Relaxed surfaces of Cu15Si4 (I-43d)

Miller indices refer to the conventional cell with roughly a = 9.7 Å. A slab's termination, or an adsorbate's site, needn't be the most stable one. Unless it was free, the lattice is the bulk crystal's, which may come from another functional.

A (111) slab with H added as an adsorbate (Cu90HSi24), relaxed in RPBE with the first 66 atoms held:
115
Lattice="13.9039 0 0 6.952 12.0412 0 0 0 22.31" pbc="T T F"
Cu 4.589 2.13 5.96
Cu 9.765 2.909 5.96
Cu 6.502 7.002 5.96
Cu 7.13 2.569 6.106
Cu 5.612 4.582 6.106
Cu 8.114 4.89 6.106
Cu 8.783 0.514 6.246
Cu 3.006 4.178 6.246
Cu 9.067 7.349 6.246
Si 6.296 0.299 6.387
Si 10.497 5.303 6.387
Si 4.063 6.439 6.387
Cu 15.503 6.182 6.679
Cu 11.506 7.565 6.679
Cu 14.702 10.335 6.679
Cu 13.068 5.544 6.858
Si 13.904 8.027 6.874
Cu 16.473 8.545 6.858
Cu 12.171 9.993 6.858
Cu 14.482 3.325 7.178
Cu 9.543 9.878 7.178
Cu 17.687 10.879 7.178
Cu 3.969 0.063 7.454
Cu 1.375 0.448 7.547
Cu 12.829 0.967 7.547
Cu 11.865 3.405 7.454
Cu 5.022 8.572 7.454
Cu 6.652 10.627 7.547
Si 10.462 1.301 7.75
Si 2.847 2.331 7.75
Si 7.547 8.41 7.75
Cu 5.386 2.051 8.249
Cu 9.435 3.639 8.249
Cu 6.035 6.351 8.249
Cu 7.821 1.505 8.314
Si 6.952 4.014 8.272
Cu 4.345 4.515 8.314
Cu 8.69 6.021 8.314
Cu 11.282 5.92 8.658
Cu 17.04 6.81 8.658
Cu 13.39 11.352 8.658
Cu 14.244 6.609 8.943
Cu 12.505 8.442 8.943
Cu 14.963 9.032 8.943
Cu 15.817 4.525 8.968
Cu 9.914 8.122 8.968
Cu 15.981 11.435 8.968
Si 13.291 4.368 9.274
Si 17.38 9.326 9.274
Si 11.041 10.388 9.274
Cu 14.758 2.298 9.523
Cu 8.515 10.153 9.523
Cu 18.439 11.632 9.523
Si 0 0 9.691
Cu 2.607 0.502 9.733
Cu 12.166 2.007 9.733
Cu 6.083 9.533 9.733
Cu 9.574 1.907 10.077
Cu 3.816 2.796 10.077
Cu 7.466 7.338 10.077
Cu 5.039 0.511 10.387
Cu 6.612 2.595 10.362
Cu 10.942 4.109 10.387
Cu 8.351 4.429 10.362
Cu 5.893 5.018 10.362
Cu 4.875 7.421 10.387
Si 7.566 0.357 10.82
Si 3.47 5.316 10.756
Si 9.819 6.371 10.823
Cu 12.333 6.191 10.936
Cu 13.115 10.321 10.941
Cu 16.301 7.582 10.957
Cu 14.787 5.486 11.125
Cu 11.262 8.59 11.091
Cu 15.712 10.048 11.085
Si 13.915 8.028 11.204
Cu 13.442 3.282 11.444
Cu 18.253 9.911 11.479
Cu 10.007 10.82 11.454
Cu 12.506 0.464 11.719
Cu 1.109 0.965 11.722
Cu 7.241 10.594 11.72
Cu 9.858 0.126 11.893
Cu 2.148 3.441 11.875
Cu 8.87 8.461 11.888
Si 3.587 1.393 12.308
Si 10.911 2.41 12.302
Cu 4.613 3.618 12.343
Si 6.374 8.258 12.273
Cu 8.471 2.185 12.358
Cu 7.77 6.244 12.351
Si 6.951 4.015 12.509
Cu 6.066 1.533 12.61
Cu 9.546 4.491 12.609
Cu 5.258 6.024 12.693
Cu 12.008 4.596 13.044
Cu 10.883 6.973 13.012
Cu 14.506 11.194 13.013
Cu 11.88 11.396 13.045
Cu 16.395 5.871 13.079
Cu 13.65 6.567 13.22
Cu 17.827 8.086 13.229
Cu 15.282 8.573 13.207
Cu 12.759 8.991 13.215
Si 14.409 4.302 13.502
Si 10.431 9.463 13.509
Si 16.885 10.325 13.522
Cu 12.927 2.239 13.676
Cu 19.426 10.08 13.688
Cu 9.389 11.779 13.695
H 3.967 6.464 13.825
Si 0.008 0.008 13.898
Cu 11.364 0.242 13.911
Cu 1.492 2.092 13.906
Cu 8.029 9.72 13.908

A (111) slab with H added as an adsorbate (Cu90HSi24), relaxed in RPBE with the first 67 atoms held:
115
Lattice="13.9039 0 0 6.952 12.0412 0 0 0 22.31" pbc="T T F"
Si 0 0 5.893
Cu 11.337 0.246 5.902
Cu 1.497 2.1 5.902
Cu 8.023 9.695 5.902
Cu 12.931 2.229 6.108
Cu 19.412 10.084 6.108
Cu 9.369 11.769 6.108
Si 14.411 4.317 6.293
Si 10.437 9.444 6.293
Si 16.864 10.322 6.293
Cu 13.607 6.575 6.604
Cu 15.311 8.496 6.604
Cu 12.794 9.011 6.604
Cu 11.985 4.592 6.696
Cu 17.838 8.083 6.696
Cu 11.889 11.407 6.696
Cu 16.433 5.897 6.819
Cu 10.794 6.903 6.819
Cu 14.485 11.283 6.819
Cu 6.047 1.542 7.197
Cu 9.545 4.466 7.197
Cu 5.264 6.033 7.197
Si 6.952 4.014 7.317
Si 3.574 1.392 7.498
Cu 8.454 2.16 7.464
Si 10.911 2.4 7.498
Cu 4.595 3.639 7.464
Cu 7.806 6.242 7.464
Si 6.37 8.25 7.498
Cu 9.847 0.118 7.941
Cu 2.131 3.455 7.941
Cu 8.878 8.469 7.941
Cu 12.509 0.469 8.083
Cu 1.104 0.974 8.083
Cu 7.244 10.598 8.083
Cu 13.39 3.324 8.314
Cu 18.234 9.934 8.314
Cu 10.088 10.824 8.314
Cu 14.773 5.519 8.658
Si 13.904 8.027 8.699
Cu 11.297 8.529 8.658
Cu 15.642 10.034 8.658
Cu 12.341 6.139 8.867
Cu 16.321 7.618 8.867
Cu 13.05 10.326 8.867
Si 7.565 0.354 9.117
Si 3.476 5.313 9.117
Si 9.815 6.375 9.117
Cu 5.039 0.511 9.423
Cu 6.612 2.595 9.448
Cu 10.942 4.109 9.423
Cu 8.351 4.429 9.448
Cu 5.893 5.018 9.448
Cu 4.875 7.421 9.423
Cu 9.574 1.907 9.733
Cu 3.816 2.796 9.733
Cu 7.466 7.338 9.733
Si 0 0 10.119
Cu 2.607 0.502 10.077
Cu 12.166 2.007 10.077
Cu 6.083 9.533 10.077
Cu 14.758 2.298 10.286
Cu 8.515 10.153 10.286
Cu 18.439 11.632 10.286
Si 13.291 4.368 10.536
Si 17.38 9.326 10.536
Si 11.041 10.388 10.536
Cu 14.206 6.602 10.847
Cu 12.518 8.479 10.847
Cu 14.988 9.002 10.847
Cu 15.845 4.538 10.867
Cu 9.912 8.091 10.867
Cu 15.955 11.453 10.867
Cu 11.244 5.873 11.144
Cu 17.1 6.801 11.144
Cu 13.368 11.408 11.144
Cu 7.804 1.577 11.444
Cu 4.416 4.494 11.444
Cu 8.636 5.97 11.444
Cu 5.37 2.031 11.56
Cu 9.46 3.635 11.56
Si 6.952 4.014 11.59
Cu 6.026 6.376 11.56
Si 10.455 1.301 12.045
Si 2.851 2.336 12.045
Si 7.55 8.404 12.045
Cu 1.384 0.469 12.33
Cu 12.806 0.964 12.33
Cu 6.666 10.608 12.33
Cu 3.956 0.053 12.366
Cu 11.88 3.399 12.366
Cu 5.02 8.589 12.366
Cu 14.494 3.391 12.631
Cu 9.594 9.835 12.631
Cu 17.624 10.857 12.631
Si 13.904 8.027 12.918
Cu 13.043 5.562 12.962
Cu 16.469 8.515 12.962
Cu 12.199 10.005 12.962
Cu 15.491 6.169 13.096
Cu 11.501 7.582 13.096
Cu 14.72 10.331 13.096
H 0 0 13.291
Si 6.29 0.295 13.421
Si 10.503 5.3 13.421
Si 4.062 6.446 13.421
Cu 8.756 0.527 13.522
Cu 3.03 4.195 13.522
Cu 9.07 7.319 13.522
Cu 7.12 2.562 13.711
Cu 5.611 4.594 13.711
Cu 8.125 4.885 13.711
Cu 4.58 2.132 13.853
Cu 9.767 2.901 13.853
Cu 6.508 7.008 13.853

A (111) slab with H added as an adsorbate (Cu90HSi24), relaxed in RPBE with the first 66 atoms held:
115
Lattice="13.9039 0 0 6.952 12.0412 0 0 0 22.31" pbc="T T F"
Cu 4.589 2.13 5.96
Cu 9.765 2.909 5.96
Cu 6.502 7.002 5.96
Cu 7.13 2.569 6.106
Cu 5.612 4.582 6.106
Cu 8.114 4.89 6.106
Cu 8.783 0.514 6.246
Cu 3.006 4.178 6.246
Cu 9.067 7.349 6.246
Si 6.296 0.299 6.387
Si 10.497 5.303 6.387
Si 4.063 6.439 6.387
Cu 15.503 6.182 6.679
Cu 11.506 7.565 6.679
Cu 14.702 10.335 6.679
Cu 13.068 5.544 6.858
Si 13.904 8.027 6.874
Cu 16.473 8.545 6.858
Cu 12.171 9.993 6.858
Cu 14.482 3.325 7.178
Cu 9.543 9.878 7.178
Cu 17.687 10.879 7.178
Cu 3.969 0.063 7.454
Cu 1.375 0.448 7.547
Cu 12.829 0.967 7.547
Cu 11.865 3.405 7.454
Cu 5.022 8.572 7.454
Cu 6.652 10.627 7.547
Si 10.462 1.301 7.75
Si 2.847 2.331 7.75
Si 7.547 8.41 7.75
Cu 5.386 2.051 8.249
Cu 9.435 3.639 8.249
Cu 6.035 6.351 8.249
Cu 7.821 1.505 8.314
Si 6.952 4.014 8.272
Cu 4.345 4.515 8.314
Cu 8.69 6.021 8.314
Cu 11.282 5.92 8.658
Cu 17.04 6.81 8.658
Cu 13.39 11.352 8.658
Cu 14.244 6.609 8.943
Cu 12.505 8.442 8.943
Cu 14.963 9.032 8.943
Cu 15.817 4.525 8.968
Cu 9.914 8.122 8.968
Cu 15.981 11.435 8.968
Si 13.291 4.368 9.274
Si 17.38 9.326 9.274
Si 11.041 10.388 9.274
Cu 14.758 2.298 9.523
Cu 8.515 10.153 9.523
Cu 18.439 11.632 9.523
Si 0 0 9.691
Cu 2.607 0.502 9.733
Cu 12.166 2.007 9.733
Cu 6.083 9.533 9.733
Cu 9.574 1.907 10.077
Cu 3.816 2.796 10.077
Cu 7.466 7.338 10.077
Cu 5.039 0.511 10.387
Cu 6.612 2.595 10.362
Cu 10.942 4.109 10.387
Cu 8.351 4.429 10.362
Cu 5.893 5.018 10.362
Cu 4.875 7.421 10.387
Si 7.564 0.365 10.793
Si 3.486 5.308 10.793
Si 9.805 6.368 10.793
Cu 12.302 6.206 10.971
Cu 16.283 7.551 10.971
Cu 13.127 10.326 10.971
Cu 14.718 5.471 11.125
Si 13.904 8.027 11.068
Cu 11.283 8.601 11.125
Cu 15.711 10.01 11.125
Cu 13.431 3.247 11.448
Cu 18.28 10.008 11.448
Cu 10.001 10.827 11.448
Cu 12.515 0.491 11.722
Cu 1.119 0.957 11.722
Cu 7.221 10.593 11.722
Cu 9.861 0.13 11.869
Cu 2.134 3.437 11.869
Cu 8.861 8.475 11.869
Si 3.584 1.39 12.318
Si 10.908 2.409 12.318
Si 6.364 8.242 12.318
Cu 8.462 2.166 12.367
Cu 4.597 3.63 12.367
Cu 7.797 6.245 12.367
Si 6.952 4.014 12.512
Cu 6.052 1.548 12.616
Cu 9.538 4.467 12.616
Cu 5.267 6.026 12.616
Cu 12.002 4.598 13.037
Cu 16.402 5.871 12.998
Cu 10.787 6.942 12.998
Cu 17.825 8.095 13.037
Cu 14.522 11.269 12.998
Cu 11.885 11.389 13.037
Cu 13.644 6.565 13.267
Cu 15.3 8.534 13.267
Cu 12.767 8.983 13.267
Si 14.399 4.296 13.493
Si 10.425 9.465 13.493
Si 16.888 10.321 13.493
Cu 12.928 2.241 13.693
Cu 19.403 10.075 13.693
Cu 9.381 11.766 13.693
Si 0 0 13.916
Cu 11.355 0.247 13.906
Cu 1.488 2.084 13.906
Cu 8.013 9.71 13.906
H 13.904 8.027 14.172

A (111) slab with H added as an adsorbate (Cu90HSi24), relaxed in RPBE with the first 67 atoms held:
115
Lattice="13.9039 0 0 6.952 12.0412 0 0 0 22.31" pbc="T T F"
Si 0 0 5.893
Cu 11.337 0.246 5.902
Cu 1.497 2.1 5.902
Cu 8.023 9.695 5.902
Cu 12.931 2.229 6.108
Cu 19.412 10.084 6.108
Cu 9.369 11.769 6.108
Si 14.411 4.317 6.293
Si 10.437 9.444 6.293
Si 16.864 10.322 6.293
Cu 13.607 6.575 6.604
Cu 15.311 8.496 6.604
Cu 12.794 9.011 6.604
Cu 11.985 4.592 6.696
Cu 17.838 8.083 6.696
Cu 11.889 11.407 6.696
Cu 16.433 5.897 6.819
Cu 10.794 6.903 6.819
Cu 14.485 11.283 6.819
Cu 6.047 1.542 7.197
Cu 9.545 4.466 7.197
Cu 5.264 6.033 7.197
Si 6.952 4.014 7.317
Si 3.574 1.392 7.498
Cu 8.454 2.16 7.464
Si 10.911 2.4 7.498
Cu 4.595 3.639 7.464
Cu 7.806 6.242 7.464
Si 6.37 8.25 7.498
Cu 9.847 0.118 7.941
Cu 2.131 3.455 7.941
Cu 8.878 8.469 7.941
Cu 12.509 0.469 8.083
Cu 1.104 0.974 8.083
Cu 7.244 10.598 8.083
Cu 13.39 3.324 8.314
Cu 18.234 9.934 8.314
Cu 10.088 10.824 8.314
Cu 14.773 5.519 8.658
Si 13.904 8.027 8.699
Cu 11.297 8.529 8.658
Cu 15.642 10.034 8.658
Cu 12.341 6.139 8.867
Cu 16.321 7.618 8.867
Cu 13.05 10.326 8.867
Si 7.565 0.354 9.117
Si 3.476 5.313 9.117
Si 9.815 6.375 9.117
Cu 5.039 0.511 9.423
Cu 6.612 2.595 9.448
Cu 10.942 4.109 9.423
Cu 8.351 4.429 9.448
Cu 5.893 5.018 9.448
Cu 4.875 7.421 9.423
Cu 9.574 1.907 9.733
Cu 3.816 2.796 9.733
Cu 7.466 7.338 9.733
Si 0 0 10.119
Cu 2.607 0.502 10.077
Cu 12.166 2.007 10.077
Cu 6.083 9.533 10.077
Cu 14.758 2.298 10.286
Cu 8.515 10.153 10.286
Cu 18.439 11.632 10.286
Si 13.291 4.368 10.536
Si 17.38 9.326 10.536
Si 11.041 10.388 10.536
Cu 14.249 6.597 10.846
Cu 12.507 8.401 10.811
Cu 14.969 9.013 10.828
Cu 15.83 4.537 10.907
Cu 9.922 8.109 10.924
Cu 15.952 11.46 10.874
Cu 11.228 5.862 11.149
Cu 17.108 6.791 11.148
Cu 13.336 11.49 11.229
Cu 7.855 1.654 11.425
Cu 4.42 4.479 11.445
Cu 8.618 5.988 11.447
Cu 5.389 2.019 11.566
Cu 9.488 3.675 11.551
Si 6.955 4.034 11.594
Cu 6.007 6.382 11.56
Si 2.827 2.337 12.048
Si 10.459 1.306 12.06
Si 7.538 8.41 12.05
Cu 3.954 0.078 12.347
Cu 1.371 0.451 12.275
Cu 12.824 0.962 12.27
Cu 6.66 10.629 12.269
Cu 11.875 3.383 12.387
Cu 5.028 8.598 12.375
Cu 14.468 3.276 12.638
Cu 9.47 9.931 12.637
Cu 17.692 10.898 12.623
Cu 12.105 9.922 12.827
Cu 13.096 5.511 12.917
Si 13.89 8.032 12.907
Cu 16.48 8.576 12.914
Cu 15.506 6.246 13.122
Cu 11.535 7.499 13.129
Cu 14.674 10.322 13.061
Si 10.502 5.282 13.438
Si 4.062 6.483 13.441
Cu 8.716 0.515 13.488
Cu 2.991 4.247 13.49
Cu 9.087 7.332 13.514
Si 6.265 0.289 13.609
Cu 7.095 2.573 13.703
Cu 5.604 4.635 13.716
Cu 8.119 4.895 13.714
Cu 4.547 2.245 13.808
Cu 9.727 2.891 13.838
Cu 6.524 7.024 13.852
H 12.672 11.812 14.933
